Relaxed crystal structures

Ag2HF3 (P-1), relaxed in r2SCAN:
{"group": "P-1", "cell": {"a": 4.692, "b": 4.875, "c": 7.19, "alpha": 84.14, "beta": 72.74, "gamma": 74.1}, "sites": [["Ag", "2i", 0.0412, 0.22, 0.0952], ["Ag", "2i", 0.2526, 0.2489, 0.4955], ["H", "2i", 0.4063, 0.7272, 0.1927], ["F", "2i", 0.2102, 0.7468, 0.5961], ["F", "2i", 0.2383, 0.6168, 0.1917], ["F", "2i", 0.4136, 0.1324, 0.8122]]}

Hg(OH)F (P212121), relaxed in r2SCAN:
{"group": "P2_12_12_1", "cell": {"a": 4.945, "b": 5.969, "c": 6.922}, "sites": [["Hg", "4a", 0.2536, 0.0039, 0.1387], ["O", "4a", 0.5361, 0.4023, 0.1108], ["F", "4a", 0.0958, 0.608, 0.1108], ["H", "4a", 0.3604, 0.4892, 0.108]]}

CdHTeF (P6cc), relaxed in r2SCAN:
{"group": "P6cc", "cell": {"a": 12.96, "c": 7.506}, "sites": [["Cd", "12d", 0.472, 0.3423, 0], ["Te", "12d", 0.4471, 0.3238, 0.3757], ["F", "12d", 0.2058, 0.1473, 0.0811], ["H", "12d", 0.1454, 0.1718, 0.0807]]}

CdHSeF (P6cc), relaxed in r2SCAN:
{"group": "P6cc", "cell": {"a": 12.332, "c": 6.919}, "sites": [["Cd", "12d", 0.472, 0.3399, 0], ["Se", "12d", 0.4507, 0.3274, 0.3827], ["F", "12d", 0.2142, 0.1547, 0.0697], ["H", "12d", 0.1505, 0.1807, 0.0686]]}

GeHSeF (P21), relaxed in r2SCAN:
{"group": "P2_1", "cell": {"a": 3.884, "b": 4.376, "c": 8.827, "beta": 87.8}, "sites": [["Ge", "2a", 0.2362, 0, 0.1435], ["Se", "2a", 0.7383, 0.3929, 0.1371], ["F", "2a", 0.3426, 0.4141, 0.508], ["H", "2a", 0.4608, 0.6063, 0.4984]]}

CdHTeF (P63), relaxed in r2SCAN:
{"group": "P6_3", "cell": {"a": 16.207, "c": 7.617}, "sites": [["Cd", "6c", 0.3608, -0.0007, 0.012], ["Cd", "6c", 0.4985, 0.1654, 0.4893], ["Cd", "6c", 0.34, 0.8388, 0.4867], ["Te", "6c", 0.3345, 0.0005, 0.3714], ["Te", "6c", 0.4996, 0.1715, 0.8638], ["Te", "6c", 0.3343, 0.8302, 0.8622], ["F", "6c", 0.0173, 0.2301, 0.9207], ["F", "6c", 0.0538, 0.149, 0.1569], ["F", "6c", 0.1885, 0.133, 0.0565], ["H", "6c", 0.0269, 0.1945, 0.0122], ["H", "6c", 0.1073, 0.1414, 0.1249], ["H", "6c", 0.2302, 0.1898, -0.0105]]}

CaHF (P4/nmm), relaxed in r2SCAN:
{"group": "P4/nmm", "origin": 2, "cell": {"a": 3.843, "c": 5.426}, "sites": [["Ca", "2c", 0.25, 0.25, 0.2524], ["H", "2a", 0.75, 0.25, 0], ["F", "2b", 0.75, 0.25, 0.5]]}

ZnF2 (Pnma), no spin, relaxed in r2SCAN:
{"group": "Pnma", "cell": {"a": 9.703, "b": 3.123, "c": 4.786}, "sites": [["Zn", "4c", 0.1329, 0.25, 1.0892], ["F", "4c", 0.7607, 0.25, 0.0849], ["F", "4c", 0.9846, 0.25, 0.7789]]}

ZnF2 (P42/mnm), no spin, relaxed in r2SCAN:
{"group": "P4_2/mnm", "cell": {"a": 4.703, "c": 3.127}, "sites": [["Zn", "2a", 0, 0, 0], ["F", "4f", 0.3032, 0.3032, 0]]}
